Relaxed structures from a DFT study of gaseous AsF2Br; name: bromodifluoroarsine

They can include metastable forms and fragments. An ion may have rearranged or come apart. Learned potentials proposed many of the starting structures.

The neutral form of AsF2Br (1 As, 1 Br and 2 F atoms, singlet), relaxed in ωB97X-D3(BJ):
4
pbc="F F F"
As -0.522 0.016 -0.514
F 0.933 -0.793 -0.963
F 0.233 1.529 -0.181
Br -0.643 -0.752 1.657

The cation of AsF2Br (1 As, 1 Br and 2 F atoms, charge +1, doublet), relaxed in ωB97X-D3(BJ):
4
pbc="F F F"
As -0.343 0.025 -0.402
F 1.005 -0.762 -0.994
F 0.231 1.578 -0.187
Br -0.894 -0.84 1.583

The anion of AsF2Br (1 As, 1 Br and 2 F atoms, charge -1, doublet), relaxed in ωB97X-D3(BJ):
4
pbc="F F F"
As -0.31 0.408 -0.114
F 1.01 -0.705 -0.432
F 0.057 1.257 -1.707
Br -0.757 -0.961 2.253
